Relaxed structures from a DFT study of F on O's site in amorphous In-Ga oxide (In:Ga = 3:1)

They can include metastable forms and reference structures, such as a clean host or a free molecule. Learned potentials proposed many of the starting structures, and made any amorphous part.

A periodic cell (FGa18In54O107, charge +1), relaxed in r2SCAN:
180
Lattice="13.3577 0 0 0 13.3577 0 0 0 13.3577" pbc="T T T"
In 8.344 6.729 0.007
O 2.182 0 0.052
O 8.769 2.169 0.079
Ga 11.678 10.378 0.064
In 0.966 8.736 0.177
In 13.328 4.757 0.278
O 0.135 10.619 0.336
O 11.604 5.944 0.54
O 11.721 8.566 0.473
O 8.285 8.747 0.472
O 6.434 6.096 0.73
O 2.777 10.068 0.672
O 11.757 3.107 0.857
O 3.571 2.48 1.034
In 10.108 4.436 1.05
O 10.645 11.579 0.973
Ga 11.54 13.178 1.048
Ga 4.353 9.186 1.243
O 13.261 0.088 1.348
In 1.397 1.708 1.387
In 1.419 11.889 1.435
O 6.548 3.047 1.548
In 6.508 11.924 1.586
O 4.891 13.178 1.717
O 1.373 4.52 1.75
O 1.176 7.624 1.843
In 2.718 6.117 1.895
O 9.374 6.261 1.978
In 8.224 1.898 2.062
O 4.185 7.621 2.17
Ga 8.38 9.026 2.227
O 5.465 10.241 2.188
O 10.434 0.601 2.294
Ga 4.867 3.074 2.264
In 11.412 7.191 2.252
O 7.777 13.329 2.536
O 9.521 3.366 2.806
O 4.391 4.803 2.768
In 5.87 6.409 2.787
O 8.023 10.738 2.755
O 2.227 0.286 2.861
In 11.463 2.334 2.92
In 9.652 12.066 2.987
O 0.172 2.33 3.14
O 9.871 8.509 3.215
O 0.899 10.785 3.228
O 12.073 5.367 3.402
O 7.148 8.085 3.354
In 1.087 8.692 3.539
In 4.195 0.217 3.638
In 0.594 4.347 3.72
O 11.19 10.972 3.8
O 4.932 2.162 3.9
O 1.958 5.982 4.023
O 12.482 8.061 3.966
In 8.785 6.848 4.149
In 6.301 10.133 4.114
O 7.467 5.264 4.253
Ga 12.902 11.395 4.331
Ga 7.297 0.09 4.39
O 5.803 12.382 4.412
O 7.559 1.929 4.504
O 12.878 13.181 4.504
In 1.273 1.015 4.611
O 2.114 3.133 4.824
In 3.489 4.806 4.771
O 4.366 9.931 4.831
O 10.794 2.285 4.904
O 4.895 6.556 4.881
O 8.784 12.556 4.919
In 9.016 3.5 4.999
In 10.939 9.246 4.98
In 12.27 6.309 5.307
O 1.978 8.66 5.298
Ga 6.078 2.601 5.541
O 3.109 13.309 5.548
O 10.392 7.221 5.581
In 3.901 8.11 5.805
O 7.549 10.097 5.778
O 12.775 10.322 5.902
In 11.722 0.78 5.962
O 4.911 3.984 6.029
O 13.101 4.503 5.988
In 6.357 5.63 6.179
In 3.898 11.369 6.151
O 10.157 4.699 6.35
O 7.805 7.146 6.44
Ga 8.868 11.426 6.368
O 0.381 1.442 6.479
O 7.459 3.744 6.555
O 5.754 1.181 6.667
O 10.071 10.052 6.69
In 1.369 3.269 6.834
O 10.57 12.655 6.868
O 13.28 7.29 7.042
Ga 7.162 8.817 7.039
In 0.954 9.302 6.974
O 2.444 5.129 7.078
O 5.327 8.86 7.209
In 3.772 0.798 7.442
O 2.257 10.881 7.369
In 11.678 3.824 7.462
In 9.484 6.327 7.457
O 4.999 12.3 7.626
Ga 1.541 6.55 7.718
O 2.714 7.958 7.711
O 11.186 1.835 7.784
In 11.636 11.026 7.776
O 3.025 2.598 7.948
O 5.218 6.143 7.949
O 7.928 12.086 7.889
Ga 6.691 0.18 7.974
In 4.185 4.349 8.124
O 13.212 12.49 8.11
O 8.12 1.415 8.229
In 9.776 0.302 8.546
O 0.103 3.149 8.564
In 7.711 3.401 8.745
O 10.278 7.724 8.719
O 7.779 9.006 8.734
Ga 1.472 11.863 8.704
O 13.029 9.64 8.767
In 12.926 1.068 8.905
In 4.526 7.994 8.949
O 5.667 3.304 9.044
O 11.728 5.262 9.094
In 12.287 7.472 9.087
O 2.763 13.152 9.112
O 8.859 5.094 9.177
O 10.016 11.371 9.301
Ga 8.244 10.667 9.45
O 0.887 6.53 9.47
In 4.694 11.791 9.634
O 5.88 0.337 9.698
O 4.074 9.834 9.891
O 11.291 0.227 9.958
In 0.315 4.523 10.054
In 8.913 7.88 10.299
O 6.653 11.143 10.346
O 1.19 11.407 10.5
In 5.417 2.209 10.741
O 4.101 6.976 10.691
Ga 13.335 9.986 10.712
O 0.391 1.255 10.812
In 10.304 4.775 10.79
O 7.694 2.689 10.892
O 2.213 4.608 10.854
Ga 10.618 12.17 10.899
O 12.359 8.386 10.996
O 10.564 2.696 11.059
O 8.798 9.79 11.1
In 2.081 0.096 11.23
In 2.13 6.709 11.336
O 9.02 13.263 11.254
In 6.972 12.856 11.519
O 3.5 1.769 11.562
O 10.216 6.759 11.621
O 7.211 7.382 11.585
O 1.662 8.916 11.554
O 11.781 10.968 11.641
O 3.924 12.173 11.633
Ga 9.14 1.74 11.675
O 12.41 4.411 11.682
In 3.402 10.106 11.852
In 12.422 2.271 12.116
O 5.259 4.11 12.061
In 7.032 9.557 12.239
In 5.238 6.422 12.36
Ga 11.867 7.256 12.438
O 6.092 1.111 12.496
In 3.074 3.679 12.538
O 0.409 6.702 12.647
F 11.284 0.508 12.693
O 8.83 4.775 12.755
O 5.014 8.928 12.834
In 7.086 3.511 12.919
O 0.974 2.869 13.05
O 6.986 11.483 13.055
O 3.244 5.862 13.158
In 4.219 0.591 13.301

A periodic cell (FGa18In54O107, charge +1), relaxed in HSE06:
180
Lattice="13.3577 0 0 0 13.3577 0 0 0 13.3577" pbc="T T T"
O 2.208 13.342 0.04
O 8.758 2.175 0.082
In 8.304 6.726 0.089
In 1.011 8.719 0.114
Ga 11.658 10.347 0.054
O 0.126 10.57 0.226
In 13.32 4.747 0.265
O 11.655 8.548 0.467
O 8.291 8.742 0.515
O 11.608 5.932 0.56
O 2.784 10.151 0.695
O 6.383 6.164 0.761
O 11.753 3.107 0.85
O 3.581 2.489 1.044
In 10.116 4.437 1.046
O 10.668 11.561 0.98
Ga 11.569 13.15 1.054
O 13.297 0.018 1.341
Ga 4.34 9.258 1.251
In 1.386 1.656 1.387
In 1.427 11.823 1.358
O 6.547 3.056 1.535
In 6.52 11.935 1.589
O 1.352 4.563 1.737
O 4.904 13.178 1.718
O 1.171 7.668 1.82
In 2.683 6.144 1.878
O 9.389 6.256 1.999
In 8.213 1.926 2.057
O 4.104 7.691 2.165
O 5.485 10.255 2.219
O 10.489 0.573 2.305
Ga 4.877 3.104 2.265
In 11.412 7.186 2.253
Ga 8.366 9.033 2.269
O 7.803 13.352 2.511
O 9.534 3.354 2.781
O 4.4 4.838 2.755
In 5.765 6.53 2.761
O 8.022 10.752 2.768
O 2.249 0.326 2.869
In 11.452 2.336 2.913
In 9.661 12.068 2.98
O 0.16 2.337 3.118
O 9.861 8.499 3.233
O 0.869 10.783 3.176
O 12.098 5.381 3.424
O 7.149 8.051 3.367
In 1.076 8.711 3.521
In 4.204 0.242 3.635
In 0.603 4.355 3.7
O 11.184 10.964 3.784
O 4.944 2.175 3.89
O 1.978 5.978 4.007
O 12.483 8.062 3.958
In 8.805 6.831 4.144
In 6.278 10.211 4.146
Ga 12.891 11.404 4.293
Ga 7.32 0.112 4.36
O 7.636 5.184 4.376
O 5.823 12.42 4.376
O 7.564 1.939 4.524
O 12.891 13.179 4.514
In 1.27 1.032 4.586
In 3.5 4.804 4.742
O 2.101 3.165 4.809
O 10.782 2.298 4.891
O 4.924 6.568 4.863
O 4.365 9.957 4.877
O 8.775 12.543 4.894
In 9.016 3.526 5.024
In 10.938 9.245 4.964
In 12.278 6.317 5.312
O 1.983 8.684 5.274
O 3.1 13.306 5.539
Ga 6.089 2.593 5.567
O 10.41 7.22 5.588
In 3.903 8.111 5.796
O 7.523 10.079 5.78
In 11.745 0.82 5.943
O 12.767 10.33 5.869
O 4.923 3.996 5.989
O 13.109 4.533 6.017
In 6.388 5.618 6.172
In 3.784 11.367 6.165
Ga 8.814 11.42 6.341
O 0.389 1.469 6.433
O 10.164 4.688 6.399
O 7.82 7.134 6.465
O 7.438 3.714 6.611
O 10.056 10.086 6.644
O 5.733 1.18 6.691
In 1.374 3.272 6.826
O 10.576 12.698 6.825
In 0.912 9.283 6.941
Ga 7.16 8.793 7.045
O 2.443 5.116 7.107
O 13.295 7.304 7.061
O 5.336 8.799 7.206
In 3.749 0.77 7.449
O 2.17 10.865 7.381
In 11.705 3.837 7.472
In 9.496 6.326 7.465
O 4.919 12.285 7.615
Ga 1.552 6.547 7.731
O 2.725 7.947 7.685
In 11.602 11.065 7.703
O 11.209 1.853 7.77
O 7.901 12.119 7.839
O 3.045 2.587 7.899
O 5.233 6.109 7.914
Ga 6.69 0.212 7.986
In 4.211 4.323 8.075
O 13.164 12.512 8.151
O 8.111 1.432 8.288
In 9.772 0.325 8.472
O 0.126 3.128 8.579
O 7.809 9 8.725
O 12.895 9.669 8.721
Ga 1.417 11.851 8.726
In 7.696 3.421 8.773
O 10.294 7.688 8.753
In 12.89 1.077 8.947
In 4.529 7.945 8.936
O 5.658 3.329 9.09
O 11.769 5.256 9.1
In 12.305 7.473 9.121
O 2.692 13.146 9.115
O 8.88 5.082 9.191
O 9.97 11.416 9.283
O 0.903 6.518 9.478
Ga 8.243 10.649 9.454
In 4.712 11.759 9.609
O 5.845 0.335 9.684
O 4.152 9.795 9.87
O 11.211 0.281 9.953
In 0.34 4.519 10.049
In 8.921 7.854 10.321
O 6.675 11.175 10.324
O 1.121 11.316 10.494
Ga 13.069 10.135 10.621
In 5.41 2.199 10.749
O 4.183 6.873 10.657
O 0.366 1.199 10.845
In 10.353 4.775 10.76
O 7.682 2.692 10.91
O 2.203 4.578 10.901
Ga 10.525 12.234 10.89
O 12.462 8.43 11.023
O 10.56 2.72 11.107
O 8.784 9.763 11.1
In 2.106 0.105 11.225
O 8.984 13.277 11.334
In 2.199 6.652 11.356
In 6.95 12.845 11.525
O 3.503 1.771 11.579
O 10.308 6.736 11.56
O 7.253 7.364 11.628
O 11.653 11.001 11.627
O 3.897 12.142 11.568
Ga 9.133 1.754 11.681
O 12.447 4.375 11.671
O 1.966 8.715 11.675
In 3.487 10.077 11.831
In 12.429 2.268 12.135
O 5.279 4.093 12.092
In 5.264 6.347 12.338
In 7.067 9.542 12.288
Ga 11.894 7.25 12.449
O 6.069 1.087 12.483
In 3.072 3.662 12.575
O 0.395 6.678 12.634
F 11.314 0.501 12.711
O 8.805 4.809 12.805
In 7.105 3.501 12.913
O 5.056 8.995 12.872
O 0.976 2.84 13.085
O 6.976 11.479 13.061
O 3.274 5.822 13.174
In 4.218 0.62 13.333

A periodic cell (FGa18In54O107, charge -1), relaxed in r2SCAN:
180
Lattice="13.3577 0 0 0 13.3577 0 0 0 13.3577" pbc="T T T"
O 2.198 13.339 0.014
In 0.846 8.685 0.054
In 8.185 6.73 0.192
O 0.07 10.598 0.183
O 8.758 2.307 0.271
In 13.278 4.727 0.25
O 11.614 8.568 0.398
O 11.547 5.93 0.544
O 8.227 8.76 0.505
O 2.747 10.186 0.685
O 6.284 6.106 0.826
O 11.777 3.145 0.918
O 3.535 2.482 1.045
In 10.059 4.398 0.981
O 10.661 11.58 0.984
Ga 11.605 13.157 1.096
Ga 4.294 9.252 1.235
O 13.327 0.008 1.439
In 1.386 1.681 1.438
In 1.419 11.804 1.354
O 6.431 3.105 1.575
In 6.511 11.964 1.594
O 1.316 4.526 1.747
O 4.895 13.211 1.708
O 1.101 7.652 1.777
In 2.647 6.144 1.872
O 9.351 6.275 2.04
In 8.078 2.034 2.207
In 11.366 7.188 2.243
O 4.064 7.702 2.194
Ga 8.335 9.092 2.245
O 5.444 10.275 2.184
Ga 4.768 3.107 2.322
O 10.578 0.591 2.393
O 7.83 0.03 2.518
O 9.495 3.439 2.832
O 4.305 4.842 2.801
In 5.747 6.498 2.82
O 8 10.804 2.757
O 2.234 0.348 2.891
In 9.644 12.089 2.921
In 11.436 2.442 2.951
O 0.147 2.315 3.221
O 9.845 8.595 3.186
O 0.84 10.791 3.196
O 7.097 8.127 3.34
O 12.039 5.336 3.425
In 1.031 8.667 3.509
In 4.216 0.191 3.643
In 0.585 4.371 3.741
O 4.909 2.158 3.926
O 12.431 8.049 3.937
O 11.191 11.118 3.851
O 1.925 6.053 4.005
In 6.238 10.189 4.119
In 8.74 6.932 4.151
O 7.484 5.282 4.261
Ga 7.368 0.112 4.39
Ga 12.931 11.452 4.355
O 5.898 12.405 4.353
O 7.535 1.966 4.509
In 1.291 1.032 4.66
O 2.135 3.206 4.811
In 3.468 4.896 4.815
O 4.299 9.99 4.808
O 12.894 13.21 4.824
O 10.676 2.316 4.929
O 4.888 6.612 4.882
In 10.918 9.32 4.939
O 8.913 12.67 4.946
In 8.98 3.65 4.992
In 12.16 6.234 5.35
O 1.933 8.755 5.268
O 3.158 13.185 5.443
O 10.369 7.329 5.54
Ga 6.047 2.579 5.6
In 11.122 0.5 5.727
O 7.553 10.111 5.694
In 3.847 8.159 5.779
O 12.706 10.346 5.89
O 4.94 4.026 6.021
O 13.126 4.431 5.963
In 6.396 5.651 6.157
In 3.78 11.31 6.23
O 10.271 4.852 6.254
O 7.801 7.215 6.331
Ga 8.768 11.525 6.476
O 7.498 3.777 6.563
O 9.984 10.11 6.626
O 5.682 1.171 6.726
O 1.305 1.275 6.74
In 1.504 3.386 6.855
In 0.83 9.28 6.944
O 2.546 5.231 7.043
O 13.279 7.273 7.011
Ga 7.125 8.872 6.978
O 5.283 8.938 7.157
O 10.277 12.695 7.156
In 3.502 0.833 7.384
In 11.631 3.705 7.438
In 9.514 6.469 7.405
O 2.106 10.849 7.406
O 11.76 1.571 7.452
Ga 1.551 6.593 7.708
O 2.723 7.999 7.679
O 4.622 12.382 7.742
In 11.456 11.011 7.815
O 7.549 11.916 7.813
O 5.297 6.2 7.902
Ga 6.776 0.247 7.989
O 3.162 2.731 8.097
O 8.211 1.383 8.168
In 4.337 4.403 8.187
O 13.019 12.332 8.405
O 0.19 3.188 8.507
In 0.168 1.028 8.578
In 7.93 3.443 8.728
O 10.294 7.847 8.696
O 7.661 8.854 8.71
O 12.889 9.624 8.748
In 10.165 0.958 8.813
O 10.062 3.196 8.833
Ga 1.363 11.721 8.811
In 4.563 7.978 8.918
O 11.856 5.339 8.983
O 2.235 0.002 9.058
O 5.873 3.386 9.086
O 8.682 5.528 9.207
In 12.258 7.491 9.169
O 9.943 11.181 9.379
O 0.939 6.582 9.466
Ga 8.294 10.388 9.541
In 4.919 11.679 9.626
O 5.985 0.286 9.74
O 4.183 9.78 9.903
In 0.354 4.573 9.982
In 8.769 7.478 10.246
O 6.776 11.049 10.443
In 10.433 4.598 10.495
O 4.16 6.792 10.569
Ga 13.001 10.183 10.63
O 1.218 11.179 10.591
O 0.244 1.087 10.717
In 5.501 2.201 10.709
Ga 10.52 12.438 10.652
O 2.219 4.556 10.856
O 7.734 2.695 10.998
O 12.453 8.477 11.091
O 8.748 9.39 11.103
In 2.067 0.135 11.215
In 2.193 6.635 11.333
O 10.576 2.65 11.395
O 10.404 6.552 11.376
O 3.536 1.762 11.528
O 11.633 11.163 11.547
O 3.894 12.18 11.472
O 12.486 4.322 11.602
In 7.026 12.829 11.561
O 9.048 13.274 11.606
O 7.101 7.246 11.702
O 1.978 8.658 11.719
In 3.372 10.14 11.819
Ga 9.1 1.758 11.897
In 12.505 2.225 12.081
O 5.23 4.081 12.063
In 6.99 9.484 12.24
In 5.211 6.362 12.331
Ga 11.812 7.197 12.403
O 6.103 1.094 12.513
In 3.073 3.645 12.539
O 0.337 6.629 12.591
F 11.44 0.475 12.742
O 8.698 4.87 12.841
O 4.969 8.962 12.847
In 7.041 3.555 12.961
O 0.986 2.793 13.067
O 6.941 11.433 13.074
O 3.236 5.808 13.169
In 4.219 0.623 13.294
Ga 11.592 10.392 13.3

A periodic cell (FGa18In54O107, charge -1), relaxed in HSE06:
180
Lattice="13.3577 0 0 0 13.3577 0 0 0 13.3577" pbc="T T T"
In 0.837 8.672 0.026
In 13.254 4.719 0.247
O 0.056 10.57 0.153
O 8.716 2.236 0.265
In 8.134 6.715 0.256
O 11.588 8.564 0.378
O 8.2 8.74 0.545
O 11.554 5.945 0.566
O 2.752 10.225 0.658
O 11.754 3.177 0.948
O 6.222 6.176 0.86
O 3.538 2.506 1.044
In 10.067 4.438 1.038
O 10.674 11.571 0.971
Ga 11.627 13.132 1.092
Ga 4.285 9.309 1.229
In 1.409 11.774 1.295
In 1.373 1.661 1.438
O 13.352 13.331 1.438
O 6.423 3.106 1.566
In 6.514 11.971 1.589
O 1.29 4.565 1.732
O 4.899 13.212 1.709
O 1.105 7.698 1.771
In 2.616 6.167 1.86
O 9.363 6.292 2.069
In 8.06 2.05 2.21
In 11.363 7.208 2.25
O 4 7.763 2.182
O 5.445 10.294 2.215
Ga 4.769 3.148 2.321
Ga 8.313 9.095 2.278
O 10.618 0.561 2.392
O 7.839 0.043 2.504
O 9.49 3.418 2.835
O 4.298 4.878 2.799
In 5.656 6.602 2.811
O 7.997 10.818 2.755
O 2.253 0.423 2.907
In 11.419 2.42 2.945
In 9.65 12.088 2.912
O 0.129 2.329 3.213
O 9.826 8.597 3.209
O 0.844 10.808 3.175
O 12.052 5.369 3.442
O 7.089 8.114 3.362
In 1.021 8.697 3.502
In 4.224 0.231 3.638
In 0.578 4.384 3.72
O 11.196 11.105 3.818
O 4.913 2.184 3.914
O 12.428 8.07 3.923
O 1.926 6.046 3.987
In 6.23 10.248 4.149
In 8.745 6.933 4.167
O 7.588 5.248 4.342
Ga 12.924 11.461 4.328
O 5.899 12.44 4.338
Ga 7.387 0.115 4.371
O 7.53 1.962 4.521
In 1.283 1.062 4.65
O 2.114 3.236 4.805
In 3.461 4.909 4.805
O 12.9 13.214 4.816
O 10.661 2.301 4.918
O 4.889 6.626 4.882
In 10.918 9.327 4.933
O 4.313 10.013 4.865
O 8.916 12.654 4.916
In 8.983 3.645 5.023
O 1.937 8.748 5.255
In 12.159 6.238 5.355
O 3.157 13.212 5.43
Ga 6.052 2.58 5.607
O 10.385 7.332 5.551
In 11.163 0.524 5.745
O 7.556 10.089 5.691
In 3.856 8.175 5.791
O 12.705 10.351 5.859
O 4.947 4.041 5.988
O 13.115 4.447 5.979
In 6.411 5.647 6.151
In 3.698 11.342 6.221
O 10.272 4.845 6.29
O 7.813 7.203 6.347
Ga 8.757 11.541 6.458
O 7.482 3.758 6.593
O 9.991 10.139 6.603
O 1.292 1.298 6.72
O 5.655 1.197 6.752
In 1.497 3.4 6.845
In 0.804 9.273 6.911
O 2.549 5.228 7.038
O 13.296 7.275 7.015
Ga 7.142 8.859 6.986
O 10.275 12.72 7.135
O 5.312 8.868 7.169
In 3.485 0.834 7.381
In 9.51 6.463 7.412
O 2.054 10.839 7.394
O 11.769 1.594 7.463
In 11.646 3.722 7.46
Ga 1.571 6.596 7.707
O 2.744 7.992 7.669
O 7.491 11.98 7.707
In 11.44 11.034 7.798
O 4.533 12.37 7.752
O 5.312 6.156 7.906
Ga 6.791 0.296 7.982
O 3.162 2.731 8.065
In 4.37 4.361 8.139
O 8.226 1.411 8.193
O 12.994 12.347 8.384
O 0.211 3.193 8.513
In 0.178 1.036 8.573
In 7.934 3.449 8.748
O 10.295 7.792 8.731
O 7.697 8.831 8.712
O 12.843 9.621 8.717
In 10.174 0.968 8.807
Ga 1.328 11.723 8.801
O 10.081 3.2 8.852
In 4.571 7.934 8.916
O 2.184 0.013 9.036
O 11.887 5.335 8.999
O 5.874 3.377 9.117
O 8.684 5.507 9.213
In 12.27 7.482 9.154
O 9.92 11.18 9.364
O 0.96 6.572 9.462
Ga 8.339 10.306 9.602
In 4.972 11.641 9.589
O 5.999 0.269 9.732
O 4.25 9.744 9.891
In 0.378 4.575 9.98
In 8.768 7.41 10.282
O 6.825 11.043 10.435
In 10.477 4.577 10.487
O 4.171 6.786 10.589
Ga 12.964 10.17 10.595
O 1.184 11.137 10.552
Ga 10.513 12.442 10.628
O 0.272 1.085 10.712
In 5.505 2.171 10.707
O 2.206 4.554 10.9
O 7.743 2.677 11.008
O 12.457 8.456 11.071
O 8.751 9.316 11.145
In 2.104 0.141 11.193
In 2.207 6.623 11.346
O 10.589 2.654 11.428
O 10.403 6.496 11.397
O 3.866 12.15 11.381
O 3.543 1.769 11.536
O 11.606 11.144 11.521
O 12.514 4.302 11.594
In 7.039 12.816 11.555
O 9.052 13.264 11.597
O 7.1 7.209 11.738
O 2.023 8.632 11.745
In 3.397 10.125 11.779
Ga 9.117 1.742 11.901
In 12.528 2.216 12.053
O 5.246 4.061 12.089
In 5.225 6.289 12.319
In 7.001 9.473 12.278
Ga 11.803 7.187 12.402
O 6.079 1.059 12.491
In 3.073 3.643 12.554
O 0.33 6.629 12.59
F 11.486 0.473 12.75
O 4.985 9.05 12.857
In 7.055 3.496 12.954
O 8.655 4.855 12.955
O 0.967 2.775 13.094
O 6.958 11.436 13.078
O 3.245 5.795 13.177
In 4.214 0.662 13.325
Ga 11.578 10.379 13.275
O 2.219 13.333 13.354

A periodic cell (Ga18In54O108), relaxed in r2SCAN:
180
Lattice="13.3577 0 0 0 13.3577 0 0 0 13.3577" pbc="T T T"
O 2.009 0.076 0.141
O 12.219 0.526 0.192
In 13.188 4.573 0.175
In 0.956 8.963 0.238
O 8.989 2.703 0.34
O 8.372 8.85 0.39
Ga 11.774 10.512 0.422
O 11.638 6.021 0.474
O 12.039 8.624 0.493
Ga 10.568 13.29 0.512
O 6.603 5.989 0.575
O 0.206 10.85 0.645
O 2.859 10.136 0.793
O 3.572 2.431 0.998
O 11.757 3.289 1.129
In 10.081 4.492 1.076
O 10.449 11.522 1.138
Ga 4.406 9.156 1.27
In 1.444 1.898 1.399
O 6.54 3.046 1.532
In 1.776 11.869 1.583
In 6.519 11.985 1.58
O 1.322 4.357 1.684
O 1.218 7.602 1.726
O 4.64 12.895 1.678
In 2.705 6.019 1.816
O 9.409 6.332 1.9
O 4.262 7.514 2.05
Ga 8.436 9.155 2.145
O 5.568 10.21 2.145
In 8.24 1.985 2.158
Ga 4.851 3.053 2.207
In 11.527 7.17 2.233
O 10.207 0.666 2.272
O 7.608 0.095 2.611
O 4.423 4.769 2.739
In 5.947 6.362 2.719
O 8.055 10.837 2.79
O 2.113 0.287 2.861
In 11.413 2.287 2.934
O 9.496 3.471 2.987
O 9.952 8.616 3.076
In 9.714 12.099 3.07
O 0.152 2.187 3.169
O 7.2 8.144 3.221
O 12.106 5.371 3.43
O 1.045 10.829 3.352
In 1.102 8.643 3.478
In 4.169 0.059 3.622
In 0.593 4.287 3.726
O 4.88 2.026 3.784
O 1.986 5.923 3.879
O 12.52 8.063 3.905
O 11.316 11.099 3.852
In 8.814 6.932 4.01
O 7.427 5.389 4.129
In 6.355 10.144 4.082
Ga 13.033 11.463 4.41
Ga 7.353 0.129 4.471
O 5.88 12.388 4.49
In 1.301 1.032 4.713
O 7.52 1.994 4.689
O 2.189 3.109 4.802
In 3.521 4.861 4.777
O 4.923 6.578 4.818
O 4.42 9.96 4.797
O 10.707 2.175 4.947
In 11.011 9.255 4.881
O 12.87 13.225 4.909
O 8.953 12.73 5.036
In 9.084 3.582 5.102
O 2.06 8.56 5.193
Ga 5.832 2.435 5.381
In 12.187 6.114 5.404
O 10.372 7.255 5.435
O 3.167 13.169 5.456
O 7.618 10.171 5.719
In 3.98 8.126 5.771
O 12.866 10.262 5.842
O 5.092 4.006 5.94
O 13.207 4.302 5.91
In 11.146 0.501 5.978
In 6.444 5.716 6.101
In 4.054 11.32 6.249
O 7.826 7.293 6.342
O 10.527 4.824 6.356
O 10.155 10.171 6.545
Ga 8.863 11.496 6.491
O 5.613 1.246 6.739
O 7.903 4.274 6.724
O 1.322 1.282 6.823
In 1.514 3.401 6.899
O 2.654 5.191 6.927
O 0.001 7.162 6.936
In 1.063 9.218 6.866
Ga 7.178 8.912 6.979
O 5.339 8.996 7.196
O 2.338 10.815 7.345
In 3.507 0.797 7.422
In 9.491 6.394 7.361
O 10.29 12.644 7.407
O 2.795 7.932 7.63
In 11.774 10.98 7.635
Ga 1.628 6.502 7.662
O 4.895 12.425 7.748
O 11.563 1.576 7.776
In 11.607 3.743 7.785
O 7.614 11.951 7.833
O 5.289 6.221 7.862
Ga 6.659 0.282 8.018
O 3.209 2.727 8.072
In 4.428 4.366 8.14
O 13.314 12.39 8.074
O 8.13 1.442 8.162
O 10.423 7.857 8.532
In 0.122 1.055 8.557
O 0.179 3.268 8.607
O 13.251 9.548 8.587
O 7.779 9.153 8.678
In 7.938 3.558 8.76
Ga 1.482 11.607 8.766
In 4.531 8.044 8.914
In 9.909 0.851 9.045
In 12.425 7.555 9.045
O 9.977 3.33 9.174
O 5.927 3.403 9.172
O 11.821 5.446 9.24
O 2.654 13.056 9.185
O 8.683 5.762 9.285
O 1.02 6.509 9.396
Ga 7.856 10.877 9.386
O 11.295 10.932 9.611
O 6.006 0.312 9.813
O 3.984 9.888 9.841
In 4.622 11.912 9.755
In 8.909 7.855 10.047
O 8.915 12.432 10.228
In 0.194 4.611 10.263
Ga 12.804 10.293 10.54
O 0.324 0.962 10.598
O 4.189 6.914 10.611
O 6.44 11.055 10.558
O 1.071 11.241 10.577
In 10.226 4.913 10.664
In 5.584 2.189 10.835
O 2.206 4.508 10.79
O 8.848 9.88 10.924
O 10.601 1.355 10.996
O 12.532 8.503 10.991
Ga 10.141 11.21 10.98
O 7.791 2.661 11.164
In 2.199 6.59 11.3
In 1.972 13.31 11.293
O 3.544 1.667 11.534
O 7.244 7.541 11.518
O 12.017 3.894 11.607
O 10.253 6.995 11.584
In 7.248 12.849 11.627
O 3.757 12.104 11.746
In 3.443 9.99 11.84
O 1.969 8.572 11.905
In 12.454 1.845 12.021
O 11.61 11.032 12.041
Ga 9.157 1.799 12.059
O 5.276 4.059 12.055
O 0.198 6.181 12.108
In 7.011 9.566 12.2
In 5.258 6.502 12.345
In 3.101 3.599 12.426
Ga 11.956 7.309 12.354
O 8.954 4.934 12.54
O 6.097 0.94 12.578
O 5.026 8.85 12.85
O 9.009 0.129 12.877
O 0.95 2.79 12.912
In 7.131 3.855 13.014
O 3.282 5.763 13.119
O 7.032 11.416 13.101
In 8.54 6.875 13.183
In 4.174 0.509 13.258
